Relaxed structures from a DFT study of an O vacancy in amorphous In-Ga-Zn oxide (In:Ga:Zn = 2:1:3)

They can include metastable forms and reference structures, such as a clean host or a free molecule. Learned potentials proposed many of the starting structures, and made any amorphous part.

A periodic cell (Ga12In24O89Zn36, charge +2), relaxed in r2SCAN:
161
Lattice="12.6329 0 0 0 12.6329 0 0 0 12.6329" pbc="T T T"
Ga 8.895 4.48 0.078
Zn 8.51 9.442 0.058
In 6.482 12.006 0.098
Zn 10.994 7.125 0.336
In 1.819 8.462 0.347
Zn 11.508 9.976 0.264
O 3.48 2.158 0.513
Ga 0.706 5.136 0.517
Zn 4.215 5.733 0.464
Zn 1.481 1.869 0.624
O 1.586 10.831 0.617
O 8.545 11.324 0.559
O 2.25 6.201 0.802
Zn 10.861 0.742 0.918
O 12.152 2.093 0.885
O 5.474 7.102 0.933
O 12.469 8.423 1.106
O 5.651 10.266 1.054
O 6.271 1.075 1.301
Zn 3.594 10.842 1.294
O 11.266 11.515 1.452
O 5.09 4.24 1.685
O 9.405 3.892 1.762
In 7.95 2.251 1.875
O 8.077 8.805 1.92
In 8.261 6.778 1.97
O 2.94 9.02 2.052
Zn 0.557 11.754 2.115
O 0.179 4.555 2.197
O 10.389 6.49 2.178
Ga 9.321 11.622 2.224
O 9.463 0.89 2.33
O 1.481 0.87 2.418
Zn 3.788 2.83 2.377
Zn 4.517 7.978 2.361
Ga 6.71 9.846 2.543
Zn 2.171 5.686 2.823
Zn 11.827 7.723 2.84
O 7.318 11.515 3.049
Zn 5.744 0.15 3.145
Zn 0.652 2.651 3.054
O 3.99 11.608 3.084
In 10.931 4.569 3.211
Ga 5.476 5.213 3.234
O 7.246 5.75 3.393
O 4.054 6.384 3.366
O 2.557 3.899 3.457
Zn 1.61 8.995 3.522
O 4.568 1.618 3.645
O 1.027 7.117 3.572
O 5.516 9.052 3.729
O 0.859 10.735 3.735
O 7.624 2.364 3.919
O 9.84 11.263 3.939
In 2.812 0.512 4.091
O 11.595 2.31 4.057
In 9.637 1.74 4.412
O 11.266 8.619 4.355
In 4.049 10.325 4.752
In 11.672 10.628 4.76
O 1.623 2.074 4.917
O 9.652 4.029 4.912
O 5.537 4.372 4.883
In 7.641 4.268 5.045
O 11.975 5.255 5.022
In 8.019 11.455 5.104
Zn 3.699 7.008 5.165
Zn 5.691 2.068 5.284
Ga 0.698 6.403 5.266
O 2.72 8.751 5.267
O 7.987 9.381 5.318
Ga 2.624 3.66 5.392
Zn 9.681 8.558 5.399
O 6.158 12.534 5.359
Zn 6.372 8.509 5.517
O 2.413 5.623 5.722
O 3.17 11.952 5.871
O 9.247 0.376 6
In 12.595 1.622 5.968
O 4.013 2.654 6.136
O 12.273 12.226 6.082
O 5.246 7.179 6.309
O 5.152 9.894 6.525
O 7.136 2.595 6.64
In 10.642 4.934 6.636
O 10.68 10.001 6.625
Zn 5.457 5.267 6.659
O 9.992 7.026 6.707
O 0.492 7.511 6.695
O 7.455 5.434 6.926
O 11.596 2.995 7.04
Ga 1.921 8.64 6.985
Zn 1.488 11.819 7.01
In 5.148 11.891 7.141
Zn 10.622 11.812 7.233
Zn 8.014 0.971 7.391
O 1.888 3.763 7.368
Zn 11.45 8.326 7.365
Zn 8.37 7.058 7.75
O 1.193 10.097 7.74
O 1.436 0.946 7.808
Zn 2.685 5.533 7.883
In 3.28 2.172 7.958
O 3.034 7.703 8.154
In 5.061 8.366 8.156
O 7.047 12.047 8.152
Zn 0.271 3.821 8.344
In 7.473 3.809 8.332
O 9.546 3.932 8.303
O 4.524 4.647 8.261
Zn 10.558 2.227 8.526
O 7.141 8.336 8.545
O 4.676 0.652 8.616
O 10.304 0.343 8.69
O 11.831 5.392 8.737
O 7.722 1.916 9.341
O 11.852 8.373 9.269
O 5.014 10.183 9.358
In 7.248 10.283 9.542
Ga 6.31 0.664 9.637
Zn 1.002 1.298 9.638
Zn 0.664 9.687 9.619
O 12.168 2.558 9.725
Zn 10.125 5.167 9.73
O 9.23 6.881 9.679
O 2.114 5.702 9.825
O 9.319 10.295 9.816
Ga 5.092 5.195 9.917
O 2.732 2.39 9.953
O 6.927 4.952 10.022
In 0.182 6.632 10.089
O 5.066 7.044 10.055
Zn 10.152 8.598 10.17
O 2.109 10.968 10.249
Zn 3.088 7.489 10.274
In 10.188 11.985 10.534
In 7.372 6.973 10.636
Ga 3.816 10.454 10.723
Zn 2.507 4.088 10.848
O 7.094 12.027 10.785
O 1.319 8.19 10.937
O 5.482 1.618 11.045
Zn 8.631 2.188 11.023
O 12.016 10.969 11.146
In 3.526 0.983 11.317
O 9.91 3.913 11.262
O 7.133 8.914 11.394
O 1.345 0.728 11.539
O 4.381 4.54 11.515
O 10.12 1.09 11.679
In 11.732 2.908 11.691
O 3.692 8.893 11.748
Ga 1.066 11.56 11.658
O 12.07 5.864 11.985
O 4.228 11.76 12.029
O 1.134 3.667 12.132
O 10.203 8.68 12.161
Zn 5.501 8.653 12.42
O 7.615 3.09 12.531
In 5.479 2.933 12.623
O 8.304 6.192 12.574

A periodic cell (Ga12In24O89Zn36, charge +2), relaxed in HSE06:
161
Lattice="12.6329 0 0 0 12.6329 0 0 0 12.6329" pbc="T T T"
Ga 8.904 4.476 0.103
Zn 8.502 9.442 0.069
In 6.465 12.007 0.097
Zn 11.008 7.135 0.343
In 1.821 8.45 0.341
Zn 11.535 9.973 0.257
O 3.491 2.16 0.508
Ga 0.707 5.132 0.523
Zn 4.211 5.721 0.461
Zn 1.489 1.859 0.604
O 1.584 10.834 0.617
O 8.492 11.306 0.623
O 12.164 2.083 0.845
O 2.247 6.191 0.814
Zn 10.852 0.76 0.887
O 5.446 7.103 0.935
O 12.484 8.423 1.114
O 5.631 10.28 1.05
O 6.282 1.076 1.29
Zn 3.582 10.831 1.294
O 11.264 11.529 1.434
O 5.086 4.229 1.688
O 9.422 3.876 1.772
In 7.961 2.242 1.878
O 8.035 8.796 1.927
In 8.265 6.789 1.974
O 2.927 9.006 2.038
Zn 0.567 11.757 2.119
O 0.158 4.545 2.19
O 10.379 6.488 2.176
Ga 9.39 11.62 2.197
O 9.47 0.884 2.331
O 1.488 0.881 2.427
Zn 3.779 2.832 2.38
Zn 4.502 7.969 2.372
Ga 6.686 9.861 2.536
Zn 2.175 5.681 2.835
Zn 11.823 7.708 2.846
Zn 5.708 0.164 3.07
Zn 0.649 2.649 3.069
O 7.22 11.522 3.113
O 3.964 11.607 3.101
In 10.928 4.573 3.214
Ga 5.484 5.215 3.222
O 7.25 5.75 3.377
O 4.058 6.372 3.379
O 2.534 3.884 3.468
Zn 1.605 8.983 3.514
O 1.022 7.106 3.58
O 4.561 1.601 3.651
O 5.493 9.062 3.725
O 0.828 10.712 3.723
O 7.653 2.384 3.908
O 9.829 11.202 3.904
In 2.803 0.515 4.104
O 11.586 2.312 4.065
In 9.64 1.751 4.401
O 11.262 8.606 4.357
In 4.029 10.321 4.756
In 11.662 10.605 4.755
O 1.614 2.062 4.935
O 9.652 4.044 4.909
O 5.558 4.373 4.869
In 7.653 4.287 5.039
O 11.959 5.271 5.023
In 8.038 11.41 5.067
Zn 3.697 6.997 5.18
Zn 5.638 2.151 5.261
Ga 0.687 6.409 5.272
O 2.718 8.749 5.263
O 7.989 9.361 5.33
Ga 2.585 3.665 5.412
Zn 9.686 8.538 5.418
Zn 6.354 8.518 5.498
O 6.296 12.624 5.577
O 2.393 5.621 5.723
O 3.181 11.953 5.864
O 9.246 0.365 5.956
In 12.582 1.616 5.969
O 12.28 12.226 6.032
O 3.983 2.687 6.147
O 5.251 7.176 6.314
O 5.137 9.896 6.513
O 7.091 2.677 6.618
In 10.636 4.931 6.631
O 10.686 10.001 6.613
Zn 5.489 5.264 6.667
O 9.997 7.017 6.729
O 0.501 7.52 6.694
O 7.476 5.423 6.936
Zn 7.685 0.887 7.043
O 11.595 2.996 7.026
Ga 1.93 8.639 6.986
Zn 1.475 11.815 6.992
In 5.137 11.842 7.214
Zn 10.62 11.829 7.194
O 1.879 3.759 7.372
Zn 11.458 8.324 7.378
O 1.202 10.094 7.734
O 1.435 0.936 7.803
Zn 8.37 7.047 7.776
In 3.258 2.142 7.945
Zn 2.695 5.517 7.894
O 3.053 7.724 8.153
In 5.08 8.36 8.158
O 7.043 12.051 8.209
Zn 0.253 3.827 8.338
In 7.514 3.787 8.342
O 9.571 3.936 8.301
O 4.527 4.683 8.261
Zn 10.554 2.209 8.513
O 7.146 8.362 8.542
O 4.689 0.668 8.614
O 10.531 0.317 8.701
O 11.84 5.406 8.757
O 11.855 8.37 9.286
O 5.013 10.188 9.338
O 7.721 1.953 9.384
Ga 6.349 0.679 9.639
Zn 0.992 1.304 9.633
Zn 0.673 9.683 9.615
In 7.256 10.287 9.563
O 12.175 2.574 9.731
Zn 10.133 5.169 9.736
O 9.226 6.886 9.703
O 2.116 5.709 9.826
O 2.739 2.385 9.94
Ga 5.109 5.205 9.91
O 9.315 10.315 9.864
O 6.938 4.972 10
In 0.193 6.634 10.099
O 5.082 7.05 10.058
Zn 10.153 8.61 10.187
O 2.118 10.955 10.241
Zn 3.096 7.494 10.261
In 10.263 11.989 10.495
In 7.381 6.965 10.655
Ga 3.825 10.46 10.714
Zn 2.517 4.084 10.838
O 7.054 12.009 10.804
O 1.325 8.181 10.947
Zn 8.63 2.191 11.048
O 5.49 1.616 11.058
O 12.045 10.967 11.158
In 3.543 0.996 11.305
O 9.924 3.922 11.291
O 7.133 8.896 11.4
O 1.376 0.717 11.524
O 4.396 4.54 11.504
O 10.113 1.067 11.662
In 11.745 2.926 11.681
O 3.692 8.904 11.737
Ga 1.099 11.555 11.651
O 12.087 5.88 11.992
O 4.212 11.77 12.014
O 1.138 3.679 12.126
O 10.202 8.688 12.183
Zn 5.492 8.648 12.421
In 5.482 2.937 12.617
O 7.615 3.097 12.564
O 8.292 6.177 12.598

A periodic cell (Ga12In24O89Zn36, charge +2), relaxed in r2SCAN:
161
Lattice="12.6329 0 0 0 12.6329 0 0 0 12.6329" pbc="T T T"
Ga 8.91 4.472 0.095
Zn 8.511 9.441 0.057
In 6.471 12.005 0.088
Zn 10.994 7.111 0.336
In 1.829 8.447 0.341
Zn 11.525 9.956 0.26
O 3.494 2.134 0.508
Ga 0.712 5.131 0.509
Zn 4.216 5.718 0.457
Zn 1.502 1.854 0.614
O 1.603 10.819 0.617
O 8.528 11.313 0.586
O 2.257 6.194 0.797
Zn 10.877 0.745 0.931
O 12.175 2.086 0.896
O 5.479 7.085 0.929
O 12.48 8.408 1.105
O 5.646 10.263 1.053
O 6.281 1.067 1.303
Zn 3.6 10.828 1.295
O 11.277 11.506 1.446
O 5.085 4.223 1.683
O 9.427 3.873 1.771
In 7.968 2.234 1.88
O 8.07 8.805 1.92
In 8.265 6.781 1.972
O 2.947 9.005 2.048
Zn 0.572 11.739 2.112
O 0.189 4.557 2.192
O 10.391 6.482 2.181
Ga 9.365 11.6 2.21
O 9.477 0.867 2.349
O 1.498 0.85 2.416
Zn 3.783 2.81 2.372
Zn 4.516 7.955 2.356
Ga 6.701 9.841 2.542
Zn 2.164 5.661 2.82
Zn 11.835 7.707 2.835
Zn 0.656 2.629 3.041
Zn 5.744 0.151 3.103
O 7.269 11.508 3.093
O 3.999 11.592 3.097
In 10.946 4.554 3.218
Ga 5.477 5.203 3.223
O 7.243 5.754 3.392
O 4.048 6.363 3.363
O 2.551 3.873 3.456
Zn 1.613 8.974 3.515
O 4.573 1.589 3.644
O 1.034 7.1 3.569
O 5.512 9.026 3.723
O 0.871 10.717 3.731
O 7.635 2.371 3.919
O 9.844 11.175 3.912
O 11.6 2.317 4.048
In 2.81 0.487 4.101
In 9.646 1.746 4.42
O 11.309 8.578 4.379
In 4.044 10.291 4.751
In 11.687 10.599 4.763
O 1.619 2.048 4.915
O 9.658 4.023 4.922
O 5.545 4.359 4.871
In 7.653 4.289 5.043
O 11.98 5.245 5.025
In 8.054 11.385 5.088
Zn 5.654 2.135 5.242
Zn 3.698 6.981 5.166
Ga 0.691 6.405 5.266
O 2.717 8.726 5.268
O 7.997 9.316 5.296
Ga 2.591 3.651 5.397
Zn 9.7 8.516 5.388
Zn 6.374 8.46 5.496
O 6.289 12.601 5.539
O 2.401 5.61 5.721
O 3.193 11.927 5.882
O 9.261 0.351 5.982
In 12.596 1.603 5.976
O 3.992 2.665 6.13
O 12.287 12.205 6.059
O 5.247 7.144 6.306
O 5.172 9.865 6.506
O 7.082 2.654 6.62
In 10.655 4.92 6.647
O 10.665 9.991 6.613
Zn 5.463 5.23 6.67
O 9.998 7.008 6.713
O 0.492 7.498 6.706
O 7.459 5.421 6.943
O 11.588 2.972 7.038
Ga 1.922 8.624 6.99
Zn 1.487 11.804 7.011
Zn 7.703 0.883 7.058
In 5.124 11.83 7.204
Zn 10.624 11.804 7.232
O 1.875 3.748 7.364
Zn 11.447 8.323 7.368
O 1.193 10.083 7.739
O 1.446 0.932 7.799
Zn 8.376 7.039 7.759
Zn 2.678 5.516 7.88
In 3.286 2.162 7.956
In 5.076 8.34 8.149
O 3.043 7.692 8.152
O 7.048 12.035 8.188
Zn 0.261 3.803 8.346
In 7.501 3.778 8.349
O 9.565 3.918 8.31
O 4.511 4.63 8.265
Zn 10.532 2.19 8.521
O 7.151 8.329 8.55
O 4.691 0.656 8.632
O 10.529 0.303 8.727
O 11.834 5.388 8.729
O 11.853 8.368 9.27
O 5.012 10.185 9.325
O 7.743 1.929 9.377
In 7.264 10.271 9.55
Ga 6.363 0.664 9.636
Zn 0.985 1.285 9.626
Zn 0.663 9.683 9.623
O 12.171 2.563 9.73
Zn 10.139 5.151 9.74
O 9.238 6.866 9.687
O 2.116 5.694 9.821
O 9.332 10.289 9.833
O 2.73 2.38 9.946
Ga 5.097 5.182 9.913
O 6.93 4.946 10.023
O 5.071 7.032 10.047
In 0.186 6.626 10.081
Zn 10.155 8.585 10.177
O 2.121 10.961 10.239
Zn 3.093 7.479 10.265
In 10.232 11.973 10.536
In 7.378 6.958 10.642
Ga 3.826 10.444 10.71
Zn 2.508 4.077 10.839
O 7.108 12.006 10.794
O 1.326 8.181 10.933
Zn 8.648 2.182 11.042
O 5.505 1.586 11.064
O 12.043 10.938 11.158
In 3.54 0.972 11.29
O 9.925 3.907 11.28
O 7.136 8.901 11.394
O 1.353 0.717 11.53
O 4.384 4.524 11.51
O 10.137 1.077 11.697
In 11.745 2.893 11.696
O 3.703 8.885 11.737
Ga 1.089 11.549 11.656
O 12.078 5.861 11.979
O 4.231 11.748 12.018
O 1.145 3.658 12.134
O 10.203 8.671 12.17
Zn 5.504 8.643 12.423
In 5.488 2.923 12.62
O 7.625 3.087 12.552
O 8.317 6.183 12.581

A periodic cell (Ga12In24O89Zn36, charge +2), relaxed in HSE06:
161
Lattice="12.6329 0 0 0 12.6329 0 0 0 12.6329" pbc="T T T"
Ga 8.909 4.463 0.102
Zn 8.507 9.427 0.07
In 6.471 11.993 0.096
Zn 11.014 7.123 0.342
In 1.827 8.436 0.34
Zn 11.54 9.96 0.256
O 3.496 2.147 0.507
Ga 0.712 5.119 0.521
Zn 4.215 5.707 0.459
Zn 1.494 1.845 0.603
O 1.59 10.82 0.617
O 8.499 11.292 0.621
O 12.17 2.071 0.846
O 2.252 6.177 0.813
Zn 10.858 0.747 0.887
O 5.45 7.088 0.933
O 5.638 10.265 1.05
O 12.489 8.41 1.113
O 6.288 1.061 1.292
Zn 3.589 10.817 1.294
O 11.27 11.515 1.433
O 5.091 4.215 1.687
O 9.426 3.864 1.772
In 7.966 2.228 1.878
O 8.041 8.781 1.927
In 8.273 6.774 1.975
O 2.932 8.993 2.038
Zn 0.573 11.743 2.119
O 0.165 4.532 2.189
O 10.386 6.474 2.177
Ga 9.396 11.606 2.197
O 9.475 0.87 2.331
O 1.495 0.867 2.426
Zn 3.784 2.818 2.379
Zn 4.508 7.955 2.371
Ga 6.692 9.845 2.536
Zn 2.179 5.666 2.833
Zn 11.83 7.694 2.846
Zn 5.717 0.149 3.073
Zn 0.654 2.634 3.066
O 7.227 11.506 3.112
O 3.971 11.593 3.101
In 10.935 4.558 3.214
Ga 5.489 5.202 3.221
O 7.255 5.74 3.379
O 4.063 6.358 3.378
O 2.54 3.87 3.468
Zn 1.611 8.97 3.514
O 1.028 7.092 3.58
O 4.567 1.587 3.65
O 5.498 9.048 3.724
O 0.835 10.699 3.723
O 7.658 2.372 3.908
O 9.836 11.185 3.902
In 2.809 0.501 4.104
O 11.591 2.3 4.062
In 9.645 1.738 4.401
O 11.272 8.59 4.359
In 4.035 10.307 4.756
In 11.668 10.59 4.755
O 1.619 2.047 4.934
O 9.658 4.031 4.91
O 5.564 4.36 4.868
In 7.659 4.276 5.039
O 11.966 5.256 5.023
In 8.046 11.393 5.066
Zn 3.702 6.983 5.18
Zn 5.642 2.147 5.256
Ga 0.691 6.396 5.272
O 2.724 8.735 5.263
O 7.995 9.343 5.324
Ga 2.589 3.652 5.411
Zn 9.693 8.522 5.414
Zn 6.36 8.503 5.497
O 6.303 12.607 5.573
O 2.398 5.608 5.724
O 3.187 11.939 5.864
O 9.252 0.351 5.954
In 12.587 1.602 5.967
O 12.285 12.213 6.033
O 3.987 2.672 6.146
O 5.256 7.163 6.314
O 5.145 9.883 6.512
O 7.094 2.663 6.616
In 10.643 4.917 6.632
O 10.688 9.987 6.612
Zn 5.495 5.251 6.667
O 10.003 7.002 6.728
O 0.505 7.507 6.694
O 7.481 5.41 6.936
Zn 7.687 0.872 7.035
O 11.6 2.981 7.025
Ga 1.935 8.625 6.986
Zn 1.48 11.801 6.991
In 5.141 11.83 7.211
Zn 10.624 11.816 7.194
O 1.883 3.744 7.371
Zn 11.463 8.312 7.377
O 1.209 10.081 7.734
O 1.442 0.922 7.802
Zn 8.377 7.033 7.775
In 3.264 2.129 7.945
Zn 2.7 5.502 7.893
O 3.059 7.711 8.152
In 5.085 8.347 8.158
O 7.046 12.039 8.208
Zn 0.258 3.812 8.338
In 7.52 3.772 8.342
O 9.576 3.922 8.3
O 4.531 4.668 8.26
Zn 10.559 2.194 8.512
O 7.151 8.347 8.543
O 4.694 0.655 8.613
O 10.535 0.303 8.701
O 11.844 5.391 8.755
O 11.86 8.357 9.285
O 5.019 10.173 9.339
O 7.726 1.94 9.385
Ga 6.355 0.664 9.639
Zn 0.997 1.29 9.632
Zn 0.678 9.67 9.615
In 7.262 10.273 9.562
O 12.181 2.56 9.731
Zn 10.138 5.154 9.736
O 9.232 6.871 9.702
O 2.12 5.695 9.825
O 2.745 2.371 9.939
Ga 5.114 5.191 9.909
O 9.321 10.3 9.855
O 6.943 4.958 9.999
In 0.197 6.62 10.097
O 5.086 7.036 10.057
Zn 10.158 8.596 10.186
O 2.123 10.94 10.241
Zn 3.1 7.48 10.26
In 10.266 11.974 10.494
In 7.386 6.951 10.654
Ga 3.831 10.446 10.715
Zn 2.522 4.07 10.837
O 7.063 11.995 10.804
O 1.331 8.166 10.946
Zn 8.636 2.177 11.049
O 5.497 1.599 11.06
O 12.05 10.954 11.157
In 3.548 0.982 11.304
O 9.93 3.908 11.292
O 7.139 8.881 11.399
O 1.381 0.703 11.524
O 4.401 4.525 11.503
O 10.119 1.054 11.661
In 11.749 2.91 11.681
O 3.697 8.89 11.737
Ga 1.104 11.541 11.65
O 12.092 5.867 11.99
O 4.218 11.756 12.014
O 1.142 3.665 12.125
O 10.207 8.676 12.182
Zn 5.498 8.634 12.42
In 5.487 2.924 12.616
O 7.62 3.083 12.565
O 8.298 6.164 12.598

A periodic cell (Ga12In24O89Zn36, charge +2), relaxed in r2SCAN:
161
Lattice="12.6329 0 0 0 12.6329 0 0 0 12.6329" pbc="T T T"
In 5.514 2.938 0.011
Zn 8.527 9.397 0.003
Ga 8.85 4.489 0.102
In 6.476 12.037 0.077
Zn 11.534 9.914 0.183
Zn 11.015 7.089 0.301
In 1.851 8.433 0.3
Zn 4.227 5.708 0.461
O 8.519 11.279 0.496
Zn 1.529 1.841 0.631
O 3.524 2.159 0.552
Ga 0.7 5.085 0.588
O 1.593 10.804 0.566
Zn 10.895 0.604 0.77
O 2.246 6.155 0.826
O 5.43 7.118 0.85
O 12.146 2.011 0.895
O 12.504 8.386 1.043
O 5.658 10.283 1.006
O 6.303 1.07 1.349
Zn 3.6 10.825 1.261
O 11.249 11.413 1.407
O 5.237 4.265 1.718
In 7.979 2.261 1.946
O 9.225 4.038 1.87
O 8.149 8.829 1.885
In 8.351 6.783 2.021
O 2.942 9.003 2.007
O 9.468 0.824 2.112
O 10.457 6.489 2.149
Ga 9.296 11.554 2.145
Zn 0.547 11.654 2.065
O 0.115 4.428 2.225
Zn 4.531 7.976 2.31
O 1.426 0.791 2.383
Zn 3.87 2.868 2.414
Ga 6.736 9.829 2.458
Zn 2.25 5.724 2.839
Zn 11.883 7.74 2.801
Zn 0.353 2.445 2.92
Zn 5.732 0.108 3.116
O 7.353 11.468 3.065
O 3.987 11.591 3.051
In 10.897 4.587 3.295
Ga 5.552 5.269 3.279
O 4.104 6.417 3.38
O 2.749 4.003 3.478
Zn 1.677 8.997 3.523
O 7.063 6.347 3.551
O 1.043 7.114 3.575
O 5.545 9.051 3.648
O 4.572 1.582 3.659
O 0.848 10.706 3.717
O 9.881 11.497 3.919
In 2.775 0.494 4.045
O 7.903 2.167 4.021
O 11.412 2.297 4.119
O 11.156 8.684 4.212
In 9.755 1.079 4.272
In 11.672 10.62 4.74
O 1.559 2.127 4.778
O 5.743 4.275 4.821
In 4.185 10.351 4.757
O 9.57 4.673 4.898
Zn 6.622 7.86 4.904
O 12.115 5.147 5.088
In 7.758 3.944 5.239
Zn 3.723 7.05 5.171
O 2.777 8.792 5.238
In 7.842 11.258 5.179
Zn 5.627 1.927 5.347
Ga 2.601 3.67 5.333
Ga 0.753 6.384 5.275
O 7.957 9.193 5.253
Zn 9.704 8.484 5.414
O 6.032 12.427 5.351
O 2.469 5.647 5.751
O 3.125 11.961 5.83
In 0.003 1.689 5.999
O 12.22 12.286 6.026
O 9.113 0.111 6.072
O 3.999 2.695 6.114
O 5.352 7.101 6.196
O 5.149 9.931 6.543
Zn 5.483 5.186 6.617
O 0.521 7.561 6.645
O 10.707 9.979 6.582
O 7.096 2.485 6.729
In 10.683 4.999 6.666
O 10.034 7.067 6.786
Ga 1.964 8.676 6.949
O 11.566 3.018 7.049
O 7.442 5.342 7.02
Zn 1.462 11.835 6.958
Zn 10.59 11.783 7.197
In 5.06 11.858 7.234
O 1.858 3.754 7.325
Zn 11.497 8.352 7.38
Zn 8.074 0.897 7.487
O 1.181 10.111 7.703
O 1.433 0.97 7.771
Zn 2.706 5.524 7.845
Zn 8.365 6.996 7.757
In 3.297 2.242 7.96
In 5.157 8.361 7.978
O 3.107 7.722 8.08
O 6.995 12.023 8.174
Zn 0.268 3.831 8.345
O 9.54 3.913 8.341
O 4.528 4.582 8.253
In 7.468 3.764 8.43
Zn 10.565 2.23 8.541
O 10.259 0.347 8.64
O 7.168 8.295 8.564
O 4.651 0.688 8.654
O 11.828 5.394 8.756
O 11.869 8.365 9.279
O 5.016 10.182 9.31
O 7.743 1.872 9.386
In 7.234 10.253 9.535
Zn 1.022 1.305 9.618
Zn 0.677 9.687 9.591
Ga 6.309 0.639 9.652
O 12.185 2.56 9.733
O 9.211 6.826 9.702
O 9.321 10.261 9.748
Zn 10.132 5.134 9.769
O 2.137 5.694 9.78
Ga 5.069 5.166 9.916
O 2.73 2.413 9.954
O 5.081 7.011 10.005
O 6.896 4.893 10.112
In 0.208 6.621 10.097
Zn 10.129 8.548 10.118
Zn 3.14 7.522 10.181
O 2.116 10.981 10.197
In 10.195 11.944 10.461
In 7.335 6.948 10.629
Ga 3.825 10.469 10.674
O 7.108 12.003 10.779
Zn 2.482 4.107 10.864
O 1.364 8.177 10.887
O 5.518 1.59 11.09
Zn 8.658 2.155 11.065
O 12.034 10.966 11.101
In 3.542 1.01 11.312
O 9.926 3.901 11.332
O 7.135 8.903 11.36
O 1.364 0.73 11.527
O 4.362 4.508 11.526
O 10.182 1.054 11.594
Ga 1.087 11.559 11.618
In 11.76 2.9 11.708
O 3.698 8.914 11.697
O 12.116 5.815 11.99
O 4.221 11.771 11.995
O 10.22 8.633 12.105
O 1.151 3.628 12.179
Zn 5.495 8.67 12.364
O 7.647 3.04 12.553
O 8.278 6.205 12.609

A periodic cell (Ga12In24O89Zn36, charge +2), relaxed in HSE06:
161
Lattice="12.6329 0 0 0 12.6329 0 0 0 12.6329" pbc="T T T"
In 5.516 2.942 0.013
Ga 8.851 4.483 0.113
In 6.465 12.04 0.084
Zn 11.546 9.92 0.181
Zn 11.033 7.104 0.307
In 1.848 8.431 0.298
Zn 4.231 5.704 0.463
O 8.486 11.284 0.52
Zn 1.532 1.83 0.622
O 3.53 2.172 0.553
Ga 0.698 5.078 0.596
O 1.582 10.805 0.566
Zn 10.872 0.601 0.736
O 2.241 6.139 0.842
O 12.148 1.988 0.858
O 5.412 7.127 0.859
O 12.512 8.39 1.049
O 5.646 10.296 1.001
O 6.306 1.073 1.342
Zn 3.591 10.818 1.265
O 11.234 11.418 1.398
O 5.245 4.266 1.724
In 7.986 2.252 1.942
O 9.238 4.013 1.865
O 8.129 8.848 1.878
In 8.337 6.819 1.994
O 2.931 8.993 1.997
O 9.469 0.826 2.103
O 10.43 6.498 2.143
Ga 9.306 11.559 2.138
Zn 0.542 11.655 2.069
O 0.061 4.405 2.207
Zn 4.527 7.983 2.326
O 1.416 0.801 2.393
Zn 3.877 2.887 2.429
Ga 6.724 9.853 2.448
Zn 11.873 7.742 2.809
Zn 0.3 2.427 2.898
Zn 2.27 5.737 2.852
Zn 5.714 0.115 3.104
O 7.331 11.48 3.08
O 3.971 11.594 3.057
In 10.87 4.624 3.28
Ga 5.573 5.283 3.274
O 4.118 6.417 3.395
O 2.731 4.002 3.487
O 7.067 6.377 3.521
Zn 1.68 8.991 3.524
O 1.031 7.108 3.581
O 5.537 9.082 3.645
O 4.561 1.581 3.667
O 0.808 10.679 3.705
O 9.875 11.504 3.909
In 2.769 0.507 4.043
O 7.914 2.153 4.007
O 11.414 2.235 4.142
O 11.101 8.701 4.182
In 9.743 1.062 4.261
In 11.652 10.608 4.73
O 1.573 2.118 4.812
O 5.775 4.292 4.811
In 4.173 10.368 4.763
O 9.571 4.617 4.897
Zn 6.618 7.885 4.886
O 12.08 5.181 5.076
In 7.762 3.906 5.243
Zn 3.728 7.045 5.188
O 2.785 8.794 5.232
In 7.825 11.263 5.167
Ga 2.604 3.664 5.342
Ga 0.753 6.376 5.279
O 7.948 9.216 5.277
Zn 5.609 1.908 5.371
Zn 9.696 8.495 5.438
O 6.029 12.428 5.383
O 2.462 5.643 5.752
O 3.112 11.969 5.807
In 12.62 1.679 5.976
O 12.221 12.281 6.008
O 9.098 0.096 6.057
O 4.01 2.716 6.137
O 5.367 7.116 6.196
Zn 5.519 5.202 6.615
O 0.537 7.566 6.635
O 5.11 9.941 6.551
O 10.732 9.966 6.581
O 7.109 2.483 6.733
In 10.671 4.989 6.652
O 10.035 7.053 6.79
Ga 1.981 8.672 6.944
Zn 1.457 11.829 6.94
O 11.588 3.024 7.038
O 7.468 5.322 7.021
Zn 10.593 11.784 7.163
O 1.873 3.75 7.335
In 5.077 11.846 7.251
Zn 11.511 8.329 7.388
Zn 8.058 0.877 7.48
O 1.207 10.104 7.701
O 1.43 0.956 7.779
Zn 8.367 6.987 7.773
In 3.264 2.197 7.942
Zn 2.733 5.505 7.858
In 5.167 8.373 7.975
O 3.13 7.734 8.079
O 6.994 12.015 8.194
Zn 0.27 3.839 8.336
O 9.557 3.909 8.337
O 4.552 4.631 8.25
In 7.492 3.756 8.429
Zn 10.598 2.231 8.535
O 10.282 0.344 8.617
O 4.658 0.687 8.632
O 7.165 8.305 8.564
O 11.84 5.396 8.776
O 11.879 8.354 9.292
O 5.022 10.175 9.319
O 7.737 1.87 9.388
Zn 1.032 1.31 9.627
Zn 0.701 9.669 9.581
In 7.23 10.252 9.556
Ga 6.3 0.644 9.658
O 12.195 2.56 9.742
O 9.208 6.831 9.714
Zn 10.137 5.136 9.766
O 2.141 5.693 9.786
O 9.308 10.274 9.786
O 2.747 2.404 9.945
Ga 5.089 5.173 9.918
O 5.101 7.011 10.038
O 6.913 4.899 10.091
In 0.222 6.614 10.109
Zn 10.136 8.557 10.129
Zn 3.154 7.52 10.178
O 2.119 10.965 10.198
In 10.237 11.948 10.42
In 7.34 6.946 10.631
Ga 3.831 10.476 10.677
O 7.051 11.993 10.789
Zn 2.497 4.098 10.864
O 1.374 8.162 10.898
O 5.512 1.612 11.085
Zn 8.649 2.153 11.071
O 12.042 10.986 11.104
In 3.552 1.027 11.325
O 9.936 3.904 11.349
O 7.137 8.888 11.364
O 1.392 0.719 11.523
O 4.38 4.509 11.524
O 10.169 1.037 11.563
Ga 1.104 11.554 11.612
In 11.764 2.909 11.704
O 3.693 8.926 11.698
O 12.131 5.829 11.998
O 4.207 11.786 11.988
O 10.221 8.642 12.116
O 1.145 3.633 12.174
Zn 5.488 8.664 12.361
O 7.644 3.04 12.563
O 8.257 6.187 12.618
Zn 8.527 9.415 12.629
